Relaxed point defects in ScRhO3 (P21/c)

Each is one defect in a periodic cell, named by the atoms that it adds and removes. Nearby atoms may have rearranged, and its site needn't be the most stable one. Unless it was free, the lattice is the bulk crystal's, which may come from another functional.

One Sc vacancy (O48Rh16Sc15, charge -3), loosely relaxed in r2SCAN:
79
Lattice="7.0339 0 -7.5146 7.4658 -7.4504 0.0003 -7.4658 -7.4504 -0.0003" pbc="T T T"
Rh 7.008 -14.863 -7.479
Rh 7.009 -7.456 -7.504
Rh 10.786 -7.404 -7.473
Rh 7.013 -3.733 -7.511
O 6.218 -12.988 -7.165
O 8.894 -11.92 -7.182
O 6.213 -5.585 -7.244
O 8.912 -4.48 -7.175
O 3.058 -9.301 -6.695
O 10.537 -9.303 -6.71
O 1.429 -7.171 -6.706
O 8.854 -7.158 -6.674
Sc 5.087 -1.968 -6.094
Sc 5.037 -9.424 -5.856
Sc 1.192 -9.234 -5.808
Sc 8.675 -9.227 -5.828
O 4.163 -11.497 -5.68
O 3.747 -6.751 -5.669
O 4.218 -4.07 -5.676
O 6.855 -10.432 -5.631
O -1.115 -7.799 -5.606
O 6.354 -7.795 -5.6
O 11.202 -6.707 -5.612
O 6.837 -2.994 -5.591
Sc 1.92 -5.511 -5.468
Sc 9.362 -5.502 -5.431
Sc 5.491 -5.697 -5.317
Sc 5.473 -13.084 -5.185
O 0.048 -5.627 -4.603
O 7.475 -5.581 -4.584
O 1.722 -3.434 -4.599
O 1.668 -10.877 -4.529
O 4.257 -9.295 -4.051
O 1.666 -8.187 -4.094
O 9.129 -8.211 -4.097
O 4.356 -1.861 -4.08
Rh 7.292 -11.16 -3.793
Rh -0.222 -7.494 -3.777
Rh 7.245 -7.493 -3.751
Rh 3.541 -3.712 -3.768
Rh -0.224 -11.181 -3.74
Rh 3.535 -11.139 -3.738
Rh 3.528 -7.455 -3.718
Rh 3.514 -0.041 -3.748
O 2.721 -13.065 -3.471
O 2.729 -5.578 -3.499
O -2.082 -6.845 -3.366
O 5.386 -6.699 -3.422
O 5.411 -11.772 -3.327
O 7.085 -9.345 -2.98
O -0.401 -9.331 -2.894
O 5.361 -4.009 -2.919
Sc 1.626 -9.18 -2.169
Sc 1.469 -1.799 -2.156
Sc -2.313 -9.385 -2.084
O 0.181 -11.941 -1.897
O 2.828 -10.833 -1.85
O 8.131 -7.115 -1.89
O 0.476 -6.999 -1.917
O 0.218 -4.427 -1.91
O 2.822 -3.418 -1.868
O -4.158 -8.234 -1.85
O 2.984 -7.749 -1.776
Sc 5.853 -5.75 -1.651
Sc -1.572 -5.653 -1.739
Sc 1.971 -12.931 -1.577
Sc 1.992 -5.577 -1.582
O -3.482 -5.59 -0.862
O -1.851 -7.727 -0.811
O 3.986 -5.545 -0.795
O 5.6 -7.662 -0.719
O -1.848 -3.01 -0.384
O -1.861 -10.391 -0.338
O 0.807 -9.315 -0.288
O 0.765 -1.863 -0.229
Rh -3.733 -11.154 -0.016
Rh -0.005 -11.171 -0.004
Rh 3.772 -11.171 -0.039
Rh -3.726 -7.455 -0.015

One Sc vacancy (O48Rh16Sc15, charge -2, atomic moments summing to 1 μB), loosely relaxed in r2SCAN:
79
Lattice="7.0339 0 -7.5146 7.4658 -7.4504 0.0003 -7.4658 -7.4504 -0.0003" pbc="T T T"
Rh 7.002 -14.87 -7.482
Rh 7.01 -7.457 -7.5
Rh 10.793 -7.413 -7.483
Rh 7.008 -3.729 -7.512
O 6.224 -12.992 -7.168
O 8.904 -11.914 -7.184
O 6.216 -5.584 -7.242
O 8.905 -4.472 -7.171
O 3.057 -9.301 -6.695
O 10.545 -9.305 -6.718
O 1.419 -7.171 -6.711
O 8.863 -7.158 -6.688
Sc 5.088 -1.976 -6.064
Sc 5.041 -9.423 -5.884
Sc 1.191 -9.237 -5.805
Sc 8.684 -9.228 -5.843
O 4.167 -11.496 -5.681
O 3.745 -6.758 -5.661
O 4.208 -4.076 -5.677
O 6.856 -10.424 -5.631
O -1.11 -7.804 -5.605
O 6.353 -7.796 -5.596
O 11.199 -6.716 -5.622
O 6.841 -3.004 -5.59
Sc 1.914 -5.517 -5.47
Sc 9.361 -5.502 -5.434
Sc 5.488 -5.697 -5.32
Sc 5.468 -13.094 -5.199
O 0.04 -5.606 -4.591
O 7.477 -5.598 -4.569
O 1.707 -3.438 -4.585
O 1.674 -10.88 -4.519
O 1.668 -8.184 -4.091
O 9.12 -8.209 -4.101
O 4.34 -1.865 -4.071
O 4.264 -9.293 -4.049
Rh 7.282 -11.136 -3.783
Rh -0.221 -7.489 -3.774
Rh 3.532 -3.719 -3.767
Rh 3.51 -0.038 -3.752
Rh -0.22 -11.187 -3.737
Rh 3.544 -11.128 -3.746
Rh 3.534 -7.466 -3.714
Rh 7.231 -7.504 -3.746
O 2.735 -13.056 -3.477
O 2.73 -5.591 -3.499
O -2.086 -6.845 -3.369
O 5.386 -6.702 -3.415
O 5.423 -11.77 -3.329
O 7.078 -9.347 -2.995
O -0.402 -9.33 -2.903
O 5.358 -4.01 -2.93
Sc 1.622 -9.193 -2.171
Sc -2.31 -9.384 -2.083
Sc 1.496 -1.782 -2.143
O 0.185 -11.939 -1.893
O 2.844 -10.834 -1.856
O 8.126 -7.121 -1.892
O 0.462 -6.983 -1.911
O 0.215 -4.413 -1.91
O 2.823 -3.411 -1.865
O -4.155 -8.221 -1.848
O 2.987 -7.76 -1.781
Sc -1.567 -5.667 -1.734
Sc 5.846 -5.727 -1.65
Sc 1.977 -12.932 -1.581
Sc 1.986 -5.57 -1.581
O -3.479 -5.59 -0.861
O -1.853 -7.736 -0.796
O 3.977 -5.548 -0.794
O 5.6 -7.653 -0.725
O -1.845 -3.001 -0.378
O -1.861 -10.404 -0.343
O 0.806 -9.315 -0.291
O 0.762 -1.863 -0.233
Rh -3.736 -11.156 -0.012
Rh 0 -11.173 -0.002
Rh -3.728 -7.45 -0.009
Rh -3.685 -3.719 -0.045

One Rh vacancy (O48Rh15Sc16, charge -3), loosely relaxed in r2SCAN:
79
Lattice="7.0339 0 -7.5146 7.4658 -7.4504 0.0003 -7.4658 -7.4504 -0.0003" pbc="T T T"
Rh 3.365 -7.454 -7.51
Rh 7.047 -3.803 -7.503
O 6.283 -12.906 -7.233
O 8.876 -11.846 -7.158
O 6.18 -5.62 -7.223
O 8.914 -4.533 -7.188
O 1.481 -7.061 -6.91
O 3.02 -9.304 -6.668
O 10.558 -9.312 -6.691
O 8.832 -7.165 -6.627
Sc 5.166 -1.834 -6.084
Sc 0.992 -8.972 -5.968
Sc 5.008 -9.443 -5.909
Sc 8.681 -9.242 -5.824
O 11.197 -6.757 -5.673
O 3.718 -6.708 -5.655
O 4.206 -4.053 -5.681
O 4.192 -11.56 -5.644
O 6.835 -10.392 -5.602
O 6.279 -7.787 -5.646
O 6.818 -3.014 -5.62
Sc 5.574 -13.285 -5.462
O -0.948 -7.826 -5.537
Sc 1.863 -5.541 -5.499
Sc 9.383 -5.481 -5.416
Sc 5.469 -5.671 -5.296
O 1.661 -10.874 -4.573
O 0.021 -5.591 -4.559
O 7.472 -5.582 -4.616
O 1.679 -3.468 -4.593
O 9.133 -8.221 -4.1
O 1.645 -8.148 -4.133
O 4.356 -1.834 -4.098
O 4.302 -9.312 -3.992
Rh 7.249 -11.175 -3.759
Rh 3.517 -7.45 -3.759
Rh 7.249 -7.462 -3.825
Rh 3.539 -3.705 -3.784
Rh 7.249 -3.725 -3.759
Rh 3.516 0 -3.758
Rh 3.494 -11.195 -3.733
Rh -0.216 -7.44 -3.692
O 2.732 -5.589 -3.524
O 2.677 -13.066 -3.418
O 5.389 -6.752 -3.384
O -2.1 -6.68 -3.416
O 7.012 -9.309 -2.956
O 5.354 -11.432 -2.923
O -0.439 -9.319 -2.899
O 5.372 -4.026 -2.943
Sc 1.564 -9.229 -2.221
Sc -2.35 -9.42 -2.1
Sc 1.459 -1.616 -2.055
Sc 5.169 -9.359 -2.017
O 7.98 -7.074 -1.98
O 0.216 -11.887 -1.897
O 3.315 -8.192 -1.862
O 0.754 -7.114 -1.87
O 0.197 -4.508 -1.916
O 2.841 -3.341 -1.873
O 2.828 -10.847 -1.836
O -4.163 -8.144 -1.844
Sc -1.648 -5.658 -1.693
Sc 2.025 -5.458 -1.607
Sc 6.041 -5.929 -1.549
Sc 1.866 -13.068 -1.432
O -1.799 -7.736 -0.89
O -3.524 -5.589 -0.826
O 4.013 -5.596 -0.849
O 5.551 -7.839 -0.607
O -1.843 -3.054 -0.359
O -1.882 -10.368 -0.328
O 0.854 -9.28 -0.293
O 0.75 -1.994 -0.284
Rh -0.014 -11.097 -0.014
Rh -0.001 -7.45 -0.001
Rh 3.669 -7.447 -0.006
Rh -3.733 -3.725 -0.001
Rh 3.731 -3.725 -0.001

One interstitial O atom (O49Rh16Sc16, charge -2), loosely relaxed in r2SCAN:
81
Lattice="7.0339 0 -7.5146 7.4658 -7.4504 0.0003 -7.4658 -7.4504 -0.0003" pbc="T T T"
Rh 3.295 -7.495 -7.492
Rh 3.274 -3.711 -7.471
O 6.245 -13.007 -7.324
O 6.204 -5.559 -7.286
O 8.836 -4.471 -7.287
O 8.865 -11.926 -7.156
O 3.097 -9.381 -6.723
O 10.569 -9.289 -6.669
O 1.401 -7.204 -6.733
O 8.846 -7.146 -6.728
O 3.785 -11.796 -6.02
Sc 1.243 -9.272 -5.857
Sc 8.706 -9.157 -5.879
Sc 5.088 -1.979 -5.858
O 7.035 -10.365 -5.769
Sc 4.983 -9.881 -5.762
O 3.675 -6.732 -5.651
O 4.268 -4.081 -5.681
O 6.894 -2.975 -5.66
O -1.127 -7.79 -5.641
O 6.279 -7.84 -5.649
O 11.113 -6.815 -5.627
Sc 5.381 -13.207 -5.471
Sc 1.888 -5.529 -5.489
Sc 9.453 -5.418 -5.482
Sc 5.485 -5.78 -5.391
O 0.008 -5.612 -4.719
O 1.706 -10.898 -4.57
O 7.479 -5.579 -4.644
O 1.756 -3.419 -4.613
O 5.366 -11.468 -4.494
O 1.624 -8.173 -4.153
O 9.102 -8.178 -4.118
Rh 7.283 -11.179 -3.978
O 4.296 -1.848 -3.994
O 4.262 -9.279 -3.929
Rh 7.219 -7.451 -3.817
Rh -0.248 -7.427 -3.801
Rh 3.528 -3.736 -3.816
Rh 7.25 -3.73 -3.803
Rh -3.973 -7.459 -3.713
Rh 3.485 -7.446 -3.745
Rh 3.525 -11.16 -3.453
O 2.688 -5.591 -3.541
O 2.707 -13.06 -3.42
O -2.112 -6.671 -3.443
O 5.355 -6.712 -3.434
O 6.998 -9.339 -3.054
O -0.474 -9.302 -2.971
O 5.359 -3.987 -2.976
O 5.002 -11.319 -2.237
Sc 1.507 -9.171 -2.24
Sc 1.497 -1.74 -2.245
O 0.125 -11.96 -1.975
Sc -2.327 -9.383 -2.04
Sc 5.208 -9.32 -2.02
O 0.071 -4.45 -2.022
O 2.708 -3.374 -2.026
O 0.642 -7.103 -1.945
O 8.109 -7.133 -1.942
O -4.176 -8.211 -1.817
O 3.295 -8.2 -1.842
O 2.532 -10.873 -1.749
Sc -1.723 -5.647 -1.69
Sc 5.776 -5.634 -1.734
Sc 1.843 -5.436 -1.681
Sc 1.903 -12.954 -1.539
O 3.854 -5.611 -0.976
O -1.867 -7.717 -0.835
O 5.604 -7.655 -0.81
O -3.592 -5.628 -0.746
O -1.877 -10.462 -0.366
O 0.79 -9.292 -0.334
O 0.783 -1.87 -0.313
Rh 3.637 -3.734 -0.221
O -1.869 -2.852 -0.202
Rh 0.016 -11.162 -0.086
Rh -0.046 -3.703 -0.06
Rh -0.039 -7.453 -0.02
Rh 3.692 -7.443 -0.019
Rh 7.455 -7.447 -0.029

One interstitial O atom (O49Rh16Sc16, charge -1, atomic moments summing to 1 μB), loosely relaxed in r2SCAN:
81
Lattice="7.0339 0 -7.5146 7.4658 -7.4504 0.0003 -7.4658 -7.4504 -0.0003" pbc="T T T"
Rh 10.739 -11.168 -7.511
Rh 3.291 -7.488 -7.496
O 6.246 -13.006 -7.315
O 6.199 -5.564 -7.282
O 8.83 -4.46 -7.252
O 8.875 -11.922 -7.171
O 3.105 -9.358 -6.688
O 10.576 -9.303 -6.704
O 1.399 -7.201 -6.731
O 8.841 -7.148 -6.743
O 3.73 -11.802 -5.903
Sc 1.225 -9.265 -5.853
Sc 8.74 -9.148 -5.883
Sc 5.082 -1.987 -5.879
O 7.082 -10.346 -5.76
Sc 5.062 -9.75 -5.785
O 3.67 -6.727 -5.656
O 4.228 -4.082 -5.696
O 6.875 -2.991 -5.657
O -1.122 -7.801 -5.641
O 6.265 -7.837 -5.648
O 11.112 -6.83 -5.64
Sc 5.385 -13.227 -5.471
Sc 1.889 -5.527 -5.487
Sc 9.402 -5.469 -5.481
Sc 5.468 -5.762 -5.385
O 0.01 -5.611 -4.709
O 5.427 -11.431 -4.563
O 7.456 -5.583 -4.628
O 1.742 -3.403 -4.57
O 1.675 -10.89 -4.531
O 1.617 -8.171 -4.149
O 9.1 -8.171 -4.119
Rh 7.27 -11.178 -3.96
O 4.297 -1.851 -4.001
O 4.259 -9.287 -3.948
Rh 7.213 -7.455 -3.81
Rh -0.252 -7.426 -3.797
Rh 3.478 -7.448 -3.752
Rh 3.526 -3.739 -3.801
Rh 7.231 -3.733 -3.789
Rh -3.97 -7.462 -3.719
Rh 3.52 -11.188 -3.562
O 2.688 -5.593 -3.527
O 2.697 -13.067 -3.445
O -2.114 -6.664 -3.447
O 5.348 -6.719 -3.427
O -0.481 -9.302 -2.964
O 7.002 -9.342 -3.045
O 5.352 -3.992 -2.969
O 4.987 -11.332 -2.341
Sc 1.502 -9.17 -2.243
Sc 1.515 -1.749 -2.243
O 0.126 -11.956 -1.961
Sc -2.333 -9.394 -2.034
Sc 5.2 -9.306 -2.032
O 0.09 -4.444 -2.02
O 2.761 -3.381 -1.977
O 3.292 -8.197 -1.853
O 0.64 -7.099 -1.941
O 8.113 -7.146 -1.945
O 2.598 -10.88 -1.802
O -4.172 -8.209 -1.821
Sc -1.715 -5.658 -1.689
Sc 5.769 -5.638 -1.722
Sc 1.861 -5.445 -1.652
Sc 1.899 -12.968 -1.549
O 3.862 -5.595 -0.923
O -1.871 -7.717 -0.838
O 5.603 -7.662 -0.809
O -3.59 -5.629 -0.778
O -1.881 -10.457 -0.331
O 0.798 -9.296 -0.339
O 0.784 -1.874 -0.314
O -1.873 -2.877 -0.247
Rh 0.022 -11.16 -0.075
Rh -0.047 -3.707 -0.06
Rh 3.638 -3.721 -0.14
Rh -0.043 -7.458 -0.027
Rh 7.458 -7.45 -0.03
Rh 3.693 -7.447 -0.027

One interstitial Sc atom (O48Rh16Sc17, charge +3), loosely relaxed in r2SCAN:
81
Lattice="7.0339 0 -7.5146 7.4658 -7.4504 0.0003 -7.4658 -7.4504 -0.0003" pbc="T T T"
O 6.191 -13.017 -7.27
O 8.867 -11.92 -7.167
O 6.223 -5.565 -7.249
O 8.862 -4.448 -7.168
O 3.222 -9.268 -6.942
O 1.354 -7.151 -6.777
O 10.448 -9.307 -6.73
O 8.859 -7.165 -6.743
Sc 5.355 -9.378 -6.274
Sc 0.44 -8.977 -5.854
Sc 4.861 -2.034 -5.921
Sc 8.641 -9.238 -5.783
O 4.173 -11.379 -5.65
O 3.69 -6.719 -5.667
O 11.152 -6.669 -5.687
O 4.075 -4.079 -5.681
O 6.856 -10.504 -5.616
O -1.195 -7.826 -5.643
O 6.401 -7.755 -5.631
O 6.636 -3.098 -5.594
Sc 9.277 -5.556 -5.474
Sc 1.867 -5.512 -5.465
Sc 5.432 -13.068 -5.36
Sc 5.439 -5.641 -5.352
Sc 2.835 -9.527 -5.092
O -0.037 -5.604 -4.602
O 7.426 -5.579 -4.573
O 1.627 -10.97 -4.483
O 1.632 -3.453 -4.539
O 1.612 -8.195 -4.157
O 4.461 -9.261 -4.067
O 9.105 -8.152 -4.111
O 4.237 -1.85 -4.015
Rh 7.227 -7.436 -3.764
Rh 10.965 -7.425 -3.772
Rh -0.236 -3.749 -3.756
Rh 3.46 -3.741 -3.76
Rh -0.278 -7.434 -3.749
Rh 3.544 -7.405 -3.723
Rh 7.193 -3.741 -3.74
Rh 3.566 -11.31 -3.63
O 2.682 -13.082 -3.467
O 2.681 -5.617 -3.485
O -2.114 -6.676 -3.423
O 5.366 -6.665 -3.44
O 7.046 -9.323 -2.956
O 5.311 -3.99 -3
O 5.376 -11.458 -2.891
O -0.468 -9.312 -2.926
Sc 1.552 -1.746 -2.209
Sc -2.363 -9.384 -2.1
Sc 1.479 -9.191 -2.074
Sc 5.207 -9.354 -2.047
O 0.168 -11.928 -1.919
O 3.296 -8.2 -1.867
O -4.167 -8.13 -1.879
O 0.64 -7.116 -1.943
O 8.108 -7.122 -1.935
O 0.168 -4.454 -1.907
O 2.816 -3.399 -1.863
O 2.785 -10.872 -1.835
Sc -1.649 -5.667 -1.671
Sc 5.756 -5.59 -1.718
Sc 1.912 -5.474 -1.575
Sc 1.92 -12.967 -1.536
O 5.571 -7.67 -0.866
O -3.529 -5.544 -0.85
O -1.863 -7.782 -0.752
O 3.891 -5.605 -0.841
O -1.86 -10.563 -0.488
O -1.91 -2.975 -0.346
O 0.719 -1.856 -0.324
O 0.731 -9.323 -0.221
Rh -3.76 -7.382 -0.056
Rh 7.384 -7.397 -0.092
Rh 3.705 -3.757 -0.065
Rh -0.006 -11.218 -0.027
Rh 3.672 -11.17 -0.027
Rh -0.006 -7.406 -0.014
Rh 3.7 -7.441 -0.021
Rh -0.047 -3.725 -0.023

One interstitial Sc atom (O48Rh16Sc17, charge +2, atomic moments summing to 1 μB), loosely relaxed in r2SCAN:
81
Lattice="7.0339 0 -7.5146 7.4658 -7.4504 0.0003 -7.4658 -7.4504 -0.0003" pbc="T T T"
Rh 10.714 -11.178 -7.513
O 6.169 -13.008 -7.259
O 6.224 -5.555 -7.277
O 8.842 -11.879 -7.142
O 8.834 -4.451 -7.145
O 3.032 -9.273 -6.788
O 8.873 -7.167 -6.759
O 1.335 -7.085 -6.823
O 10.474 -9.31 -6.736
Sc 5.328 -9.281 -6.248
Sc 4.936 -1.999 -5.954
Sc 0.613 -8.963 -5.937
Sc 8.652 -9.264 -5.814
O -1.128 -7.837 -5.653
O 6.427 -7.701 -5.659
O 11.154 -6.738 -5.686
O 3.682 -6.629 -5.708
O 4.136 -4.02 -5.655
O 4.141 -11.43 -5.611
O 6.829 -10.456 -5.623
O 6.719 -3.046 -5.612
Sc 9.294 -5.569 -5.451
Sc 1.834 -5.477 -5.455
Sc 5.457 -5.601 -5.371
Sc 5.409 -13.108 -5.347
Sc 2.951 -9.658 -4.875
O -0.062 -5.601 -4.609
O 7.42 -5.571 -4.596
O 1.636 -3.452 -4.555
O 1.606 -11.03 -4.403
O 4.645 -9.011 -4.193
O 1.67 -8.194 -4.19
O 9.085 -8.22 -4.125
O 4.31 -1.886 -4.035
Rh 7.222 -11.185 -3.767
Rh -0.248 -7.454 -3.77
Rh 7.23 -7.423 -3.78
Rh 3.571 -7.329 -3.788
Rh 3.472 -0.067 -3.772
Rh 3.466 -3.728 -3.747
Rh 7.179 -3.748 -3.743
Rh 3.548 -11.517 -3.556
O 5.387 -6.587 -3.464
O 2.635 -5.582 -3.476
O 2.487 -13.303 -3.445
O -2.117 -6.734 -3.412
O 7.04 -9.317 -2.96
O 5.294 -3.963 -2.954
O 5.382 -11.436 -2.896
O -0.426 -9.317 -2.926
Sc 1.542 -1.774 -2.231
Sc -2.325 -9.38 -2.106
Sc 5.17 -9.369 -2.124
Sc 1.506 -9.19 -2.071
O 0.657 -7.125 -1.958
O 0.144 -11.923 -1.91
O -4.163 -8.208 -1.862
O 3.316 -8.184 -1.932
O 8.088 -7.126 -1.944
O 0.156 -4.461 -1.924
O 2.799 -10.871 -1.787
O 2.777 -3.421 -1.843
Sc -1.663 -5.672 -1.687
Sc 5.743 -5.584 -1.708
Sc 1.908 -5.471 -1.56
Sc 1.887 -12.973 -1.517
O 5.564 -7.686 -0.893
O -3.543 -5.571 -0.85
O 3.889 -5.587 -0.826
O -1.867 -7.792 -0.718
O -1.915 -10.516 -0.433
O -1.919 -2.971 -0.369
O 0.692 -1.843 -0.366
O 0.726 -9.313 -0.235
Rh 7.367 -7.394 -0.109
Rh -0.043 -11.191 -0.019
Rh 3.704 -7.453 -0.046
Rh -3.782 -7.404 -0.037
Rh 0.009 -7.393 -0.029
Rh -0.054 -3.714 -0.039
Rh 3.664 -3.739 -0.022

One interstitial Rh atom (O48Rh17Sc16, charge +3), loosely relaxed in r2SCAN:
81
Lattice="7.0339 0 -7.5146 7.4658 -7.4504 0.0003 -7.4658 -7.4504 -0.0003" pbc="T T T"
Rh 3.384 -3.713 -7.495
Rh 10.724 -3.748 -7.488
O 6.184 -13.034 -7.259
O 6.266 -5.579 -7.273
O 8.876 -4.588 -7.217
O 8.903 -11.717 -7.101
O 1.397 -6.895 -6.993
O 8.881 -7.372 -6.843
O 3.048 -9.265 -6.712
O 10.654 -9.304 -6.712
Sc 1.122 -8.715 -6.019
Sc 5.038 -9.406 -5.918
Sc 8.721 -9.409 -5.939
Sc 5.143 -1.996 -5.926
O -1.051 -7.793 -5.666
O 11.214 -6.756 -5.669
O 3.643 -6.687 -5.701
O 4.215 -11.472 -5.645
O 6.822 -10.429 -5.622
O 6.293 -7.768 -5.641
O 4.258 -4.027 -5.633
O 7.027 -2.97 -5.604
Rh 1.622 -11.171 -5.487
Sc 1.872 -5.427 -5.451
Sc 5.441 -5.74 -5.389
Sc 5.475 -13.149 -5.337
Sc 9.187 -6.247 -5.248
O -0.001 -5.585 -4.603
O 7.371 -5.572 -4.507
O 1.68 -3.418 -4.481
O 9.09 -8.145 -4.24
O 1.639 -8.007 -4.212
O 4.281 -9.317 -4.014
O 4.351 -1.851 -4.034
Rh 7.222 -11.173 -3.785
Rh 7.174 -7.476 -3.776
Rh -0.24 -7.433 -3.769
Rh 3.513 -7.428 -3.789
Rh -0.255 -11.151 -3.651
Rh 3.507 -11.21 -3.698
O 1.674 -10.489 -3.746
Rh -3.917 -7.478 -3.744
Rh 3.546 -3.705 -3.747
O 2.758 -5.577 -3.522
O 2.704 -13.081 -3.409
O -2.102 -6.749 -3.41
O 5.348 -6.731 -3.423
O 5.346 -11.553 -3.088
O 6.99 -9.335 -2.96
O 5.356 -4.026 -2.984
O -0.465 -9.284 -2.894
Sc 1.543 -1.765 -2.275
Sc 1.562 -9.099 -2.161
Sc -2.339 -9.367 -2.053
Sc 5.111 -9.383 -2.066
O 8.117 -7.115 -1.987
O 0.18 -4.473 -1.952
O 0.153 -11.923 -1.864
O -4.156 -8.19 -1.87
O 3.327 -8.112 -1.88
O 0.643 -7.105 -1.931
O 2.997 -10.766 -1.771
O 2.839 -3.396 -1.836
Sc -1.632 -5.687 -1.706
Sc 5.797 -5.68 -1.712
Sc 1.973 -5.508 -1.672
Sc 1.949 -12.935 -1.463
O 5.613 -7.731 -0.853
O -1.856 -7.734 -0.808
O -3.496 -5.563 -0.837
O 3.935 -5.578 -0.829
O -1.94 -10.486 -0.351
O -1.797 -3.002 -0.374
O 0.786 -1.853 -0.386
O 0.719 -9.367 -0.312
Rh -3.715 -7.421 -0.055
Rh 7.421 -7.411 -0.119
Rh 0.032 -3.743 -0.087
Rh -0.07 -11.177 0
Rh -0.032 -7.487 -0.032
Rh 3.775 -7.454 -0.034

One interstitial Rh atom (O48Rh17Sc16, charge +2, atomic moments summing to 1 μB), loosely relaxed in r2SCAN:
81
Lattice="7.0339 0 -7.5146 7.4658 -7.4504 0.0003 -7.4658 -7.4504 -0.0003" pbc="T T T"
Rh 6.977 -11.177 -7.501
Rh 3.382 -3.708 -7.483
O 6.269 -5.58 -7.273
O 8.888 -4.581 -7.284
O 6.178 -13.031 -7.25
O 8.911 -11.737 -7.097
O 1.397 -6.909 -6.986
O 8.88 -7.358 -6.832
O 3.049 -9.267 -6.742
O 10.654 -9.301 -6.692
Sc 1.128 -8.748 -6.019
Sc 5.021 -9.418 -5.91
Sc 8.715 -9.397 -5.937
Sc 5.156 -2.007 -5.914
O 4.168 -11.471 -5.65
O -1.054 -7.795 -5.663
O 11.214 -6.755 -5.668
O 3.653 -6.685 -5.7
O 6.814 -10.423 -5.612
O 6.29 -7.77 -5.644
O 4.276 -4.032 -5.636
O 7.033 -2.975 -5.601
Rh 1.616 -11.184 -5.541
Sc 1.869 -5.441 -5.453
Sc 5.457 -5.733 -5.383
Sc 5.454 -13.116 -5.331
Sc 9.193 -6.221 -5.237
O -0.008 -5.585 -4.613
O 7.377 -5.568 -4.49
O 1.684 -3.416 -4.512
O 9.09 -8.143 -4.233
O 1.637 -8.007 -4.217
O 4.276 -9.318 -4.003
O 4.352 -1.852 -4.03
Rh 7.237 -11.177 -3.784
O 1.654 -10.515 -3.777
Rh 7.173 -7.476 -3.776
Rh -0.242 -7.431 -3.772
Rh 3.513 -7.428 -3.787
Rh 3.54 -3.71 -3.759
Rh -3.916 -7.478 -3.741
Rh 3.512 -11.207 -3.648
Rh -0.272 -11.143 -3.613
O 2.75 -5.578 -3.531
O 2.703 -13.085 -3.394
O -2.103 -6.736 -3.417
O 5.347 -6.729 -3.424
O 5.374 -11.534 -3.048
O 6.994 -9.338 -2.957
O -0.476 -9.272 -2.877
O 5.324 -4.023 -2.947
Sc 1.541 -1.763 -2.279
Sc 1.56 -9.124 -2.191
Sc 5.115 -9.394 -2.064
Sc -2.345 -9.381 -2.044
O 8.111 -7.11 -1.983
O 0.187 -4.485 -1.957
O -4.158 -8.187 -1.867
O 3.321 -8.123 -1.878
O 0.649 -7.114 -1.934
O 2.825 -3.396 -1.873
O 0.155 -11.921 -1.843
O 2.971 -10.768 -1.75
Sc -1.628 -5.68 -1.707
Sc 5.806 -5.677 -1.716
Sc 1.977 -5.521 -1.675
Sc 1.948 -12.933 -1.454
O 5.611 -7.729 -0.856
O 3.944 -5.592 -0.86
O -1.854 -7.727 -0.817
O -3.49 -5.553 -0.835
O -1.804 -2.986 -0.359
O 0.783 -1.849 -0.392
O -1.904 -10.453 -0.335
O 0.737 -9.368 -0.317
Rh -3.709 -7.415 -0.056
Rh 7.416 -7.411 -0.112
Rh 0.03 -3.741 -0.097
Rh -0.029 -7.49 -0.036
Rh 3.772 -7.457 -0.032
Rh 3.717 -3.746 -0.043

O in place of one Sc atom (O49Rh16Sc15, charge +1, atomic moments summing to 2 μB), loosely relaxed in r2SCAN:
80
Lattice="7.0339 0 -7.5146 7.4658 -7.4504 0.0003 -7.4658 -7.4504 -0.0003" pbc="T T T"
Rh 7.016 -7.451 -7.506
Rh 14.457 -7.454 -7.491
Rh 3.288 -7.431 -7.511
Rh 10.789 -7.429 -7.493
O 6.233 -5.566 -7.255
O 6.223 -13.014 -7.2
O 8.904 -11.929 -7.19
O 8.877 -4.456 -7.172
O 3.061 -9.295 -6.7
O 10.572 -9.305 -6.731
O 1.382 -7.166 -6.742
O 8.888 -7.144 -6.749
Sc 5.061 -9.418 -5.953
Sc 8.685 -9.23 -5.852
Sc 5.046 -1.984 -5.863
Sc 1.19 -9.237 -5.816
O 4.158 -11.489 -5.675
O 4.213 -4.062 -5.708
O 6.85 -10.436 -5.649
O -1.112 -7.821 -5.604
O 6.358 -7.796 -5.606
O 3.729 -6.764 -5.639
O 11.2 -6.733 -5.644
O 6.835 -3.01 -5.624
Sc 1.888 -5.54 -5.465
Sc 9.35 -5.512 -5.441
Sc 5.49 -5.706 -5.336
Sc 5.462 -13.099 -5.231
O 0.019 -5.6 -4.587
O 7.476 -5.609 -4.56
O 1.692 -3.454 -4.587
O 1.684 -10.874 -4.517
O 1.667 -8.182 -4.103
O 9.134 -8.164 -4.14
O 4.244 -9.289 -4.039
O 4.296 -1.861 -4.009
Rh 3.545 -11.094 -3.757
Rh 7.273 -11.143 -3.815
Rh -0.226 -7.489 -3.778
Rh 7.231 -7.501 -3.769
Rh 3.523 -3.749 -3.774
Rh 7.252 -3.734 -3.752
Rh 3.514 -0.003 -3.757
Rh 3.537 -7.497 -3.707
O 2.772 -13.018 -3.507
O 2.749 -5.625 -3.508
O -2.083 -6.837 -3.377
O 5.389 -6.73 -3.4
O 5.428 -11.723 -3.305
O 7.178 -9.367 -3.12
O 5.36 -4.014 -2.967
O -0.422 -9.329 -2.923
Sc 1.584 -9.212 -2.183
Sc 1.575 -1.751 -2.165
Sc -2.306 -9.374 -2.051
O 0.181 -11.933 -1.912
O 2.808 -10.85 -1.871
O 8.103 -7.135 -1.9
O 0.433 -6.964 -1.917
O 0.223 -4.395 -1.937
O 2.85 -3.401 -1.873
O -4.139 -8.165 -1.846
O 2.987 -7.779 -1.794
Sc -1.554 -5.698 -1.743
Sc 5.833 -5.653 -1.688
Sc 1.97 -12.948 -1.615
Sc 1.972 -5.566 -1.598
O 5.508 -9.559 -1.467
O -3.489 -5.581 -0.866
O 3.959 -5.559 -0.796
O -1.862 -7.758 -0.735
O 5.585 -7.679 -0.656
O -1.889 -3.074 -0.508
O -1.864 -10.447 -0.35
O 0.8 -9.318 -0.289
O 0.768 -1.859 -0.276
Rh 3.711 -11.174 -0.054
Rh 0.007 -11.185 -0.015
Rh 0.01 -3.713 -0.03
Rh 3.716 -3.711 -0.007
